Relaxed structures from a DFT study of Ge on P's site at the antiphase boundary on (110) in GaP (F-43m); after sliding sideways from the ideal structure

They can include metastable forms, forms that only their symmetry keeps from distorting, and reference structures, such as a clean host or a free molecule. Many lattices were held, and may come from another functional. Learned potentials proposed many of the starting structures, and made any amorphous part.

A periodic cell with the fault and a point defect at one site (108 Ga, 1 Ge and 107 P atoms, charge -1), relaxed in r2SCAN:
216
Lattice="0 10.9329 0 -11.5961 0 0 0 0 34.8195" pbc="T T T"
P -7.731 4.306 0.94
P -3.866 4.305 0.941
P -0.001 4.306 0.94
P -7.731 9.772 0.94
P -3.866 9.773 0.941
P -0.001 9.772 0.94
Ga -9.664 2.94 0.958
Ga -5.799 2.94 0.959
Ga -1.933 2.94 0.959
Ga -9.664 8.406 0.959
Ga -5.798 8.406 0.959
Ga -1.934 8.406 0.959
Ga -7.731 0.207 2.864
Ga -3.866 0.208 2.865
Ga -0.001 0.207 2.864
P -9.664 1.574 2.899
P -5.799 1.575 2.902
P -1.933 1.575 2.902
Ga -7.731 5.674 2.865
Ga -3.866 5.673 2.865
Ga -0.001 5.674 2.865
P -9.664 7.041 2.902
P -5.798 7.041 2.902
P -1.934 7.041 2.902
Ga -9.664 2.958 4.837
Ga -5.799 2.957 4.843
Ga -1.932 2.958 4.843
P -7.731 4.319 4.785
P -3.866 4.317 4.785
P 0 4.319 4.785
Ga -9.664 8.424 4.842
Ga -5.798 8.424 4.842
Ga -1.933 8.424 4.842
P -7.731 9.784 4.783
P -3.866 9.785 4.784
P -0.001 9.784 4.783
P -9.664 1.506 6.745
Ga -7.732 0.086 6.8
Ga -3.865 0.088 6.802
Ga 0.001 0.086 6.8
P -5.799 1.506 6.756
P -1.932 1.506 6.756
Ga -7.731 5.555 6.802
Ga -3.865 5.554 6.802
Ga 0 5.556 6.802
P -9.663 6.975 6.757
P -5.797 6.974 6.755
P -1.934 6.974 6.755
Ga -11.594 4.012 8.648
Ga -7.733 4.012 8.648
Ga -3.865 4.006 8.646
Ga -7.73 9.478 8.649
Ga -3.865 9.478 8.65
Ga 0 9.478 8.649
P -9.663 2.59 8.668
P -5.8 2.593 8.68
P -1.93 2.593 8.68
P -9.663 8.059 8.683
P -5.797 8.058 8.681
P -1.933 8.058 8.681
Ga -9.663 1.148 10.596
Ga -5.803 1.146 10.611
Ga -1.928 1.146 10.611
Ga -9.663 6.604 10.61
Ga -5.794 6.6 10.603
Ga -1.936 6.6 10.603
P -3.865 10.727 10.65
P -7.73 5.245 10.656
P -3.865 5.237 10.653
P -0.001 5.245 10.656
P -11.595 10.715 10.654
P -7.732 10.715 10.654
P -9.663 2.516 12.517
P -5.802 2.526 12.544
P -1.929 2.525 12.544
P -9.663 7.99 12.535
P -5.783 7.992 12.52
P -1.947 7.993 12.52
Ga -11.588 3.892 12.593
Ga -7.739 3.891 12.593
Ga -3.865 3.886 12.589
Ga -7.72 9.344 12.577
Ga -0.01 9.345 12.577
Ga -3.865 9.371 12.575
Ga -9.663 1.152 14.484
Ga -5.808 1.154 14.497
Ga -1.922 1.154 14.497
P -7.712 5.279 14.497
P -3.865 5.261 14.503
P -0.018 5.279 14.497
Ga -9.663 6.617 14.487
Ga -5.793 6.634 14.474
Ga -1.938 6.634 14.474
P -7.728 10.705 14.482
P -3.865 10.73 14.5
P -0.002 10.706 14.482
Ge -9.663 2.527 16.426
P -5.791 2.535 16.426
P -1.938 2.535 16.426
Ga -11.594 3.898 16.426
Ga -7.732 3.898 16.427
Ga -3.865 3.875 16.426
P -9.663 7.991 16.426
P -5.795 7.992 16.426
P -1.935 7.993 16.426
Ga -7.73 9.362 16.426
Ga -3.865 9.36 16.426
Ga 0.001 9.362 16.426
P -3.865 5.261 18.349
Ga -9.663 1.153 18.368
Ga -5.808 1.154 18.355
Ga -1.922 1.154 18.356
P -7.712 5.28 18.356
P -0.018 5.28 18.355
Ga -9.663 6.617 18.366
Ga -5.793 6.634 18.379
Ga -1.938 6.635 18.379
P -7.728 10.706 18.371
P -3.865 10.731 18.353
P -0.002 10.706 18.37
P -9.664 2.516 20.335
P -5.802 2.526 20.308
P -1.929 2.526 20.309
Ga -11.588 3.892 20.26
Ga -7.739 3.891 20.26
Ga -3.865 3.887 20.263
P -9.663 7.99 20.318
P -5.784 7.993 20.333
P -1.947 7.993 20.333
Ga -7.72 9.345 20.276
Ga -0.01 9.345 20.275
Ga -3.866 9.371 20.278
Ga -5.803 1.147 22.241
Ga -1.928 1.147 22.241
P -7.73 5.245 22.196
P -3.865 5.237 22.2
P -0.001 5.245 22.197
Ga -9.663 6.605 22.242
Ga -1.937 6.6 22.25
P -7.732 10.715 22.199
P -3.866 10.728 22.203
P 0.001 10.715 22.199
Ga -9.663 1.148 22.257
Ga -5.794 6.6 22.25
P -9.664 2.591 24.185
P -5.801 2.594 24.173
P -1.93 2.593 24.172
Ga -11.594 4.012 24.205
Ga -7.733 4.012 24.205
Ga -3.865 4.006 24.207
P -9.664 8.059 24.169
P -5.798 8.059 24.172
P -1.934 8.059 24.172
Ga -7.731 9.478 24.203
Ga -3.865 9.479 24.203
Ga -0.001 9.478 24.203
Ga -7.732 0.086 26.053
Ga -3.866 0.088 26.051
Ga 0.001 0.086 26.053
P -9.664 1.507 26.108
P -5.8 1.506 26.096
P -1.932 1.506 26.096
Ga -7.731 5.556 26.051
Ga -3.866 5.554 26.051
Ga 0 5.556 26.051
P -9.664 6.975 26.096
P -5.798 6.974 26.098
P -1.934 6.974 26.097
Ga -9.664 2.958 28.016
Ga -5.799 2.957 28.01
Ga -1.933 2.958 28.01
Ga -9.664 8.424 28.011
Ga -5.798 8.424 28.012
Ga -1.934 8.424 28.011
P -7.732 4.319 28.068
P -3.866 4.317 28.068
P -0.001 4.319 28.068
P -7.731 9.784 28.07
P -3.866 9.785 28.068
P -0.001 9.784 28.07
Ga -7.731 0.207 29.989
Ga -3.866 0.208 29.988
Ga -0.001 0.207 29.989
P -9.664 1.574 29.954
P -5.799 1.575 29.951
P -1.933 1.575 29.95
Ga -7.731 5.673 29.988
Ga -3.866 5.673 29.988
Ga -0.001 5.674 29.988
P -9.664 7.041 29.95
P -5.798 7.041 29.951
P -1.934 7.041 29.951
Ga -9.664 2.94 31.895
Ga -5.799 2.939 31.894
Ga -1.933 2.939 31.894
P -7.731 4.306 31.912
P -3.866 4.305 31.912
P -0.001 4.306 31.912
Ga -9.664 8.406 31.893
Ga -5.798 8.406 31.894
Ga -1.934 8.406 31.894
P -7.731 9.772 31.912
P -3.866 9.773 31.912
P -0.001 9.772 31.912
Ga -7.731 0.205 33.836
Ga -3.866 0.206 33.836
Ga -0.001 0.205 33.836
P -9.664 1.574 33.836
P -5.799 1.574 33.836
P -1.933 1.574 33.836
Ga -7.731 5.672 33.836
Ga -3.866 5.672 33.836
Ga -0.001 5.673 33.836
P -9.664 7.041 33.836
P -5.798 7.04 33.836
P -1.934 7.041 33.836
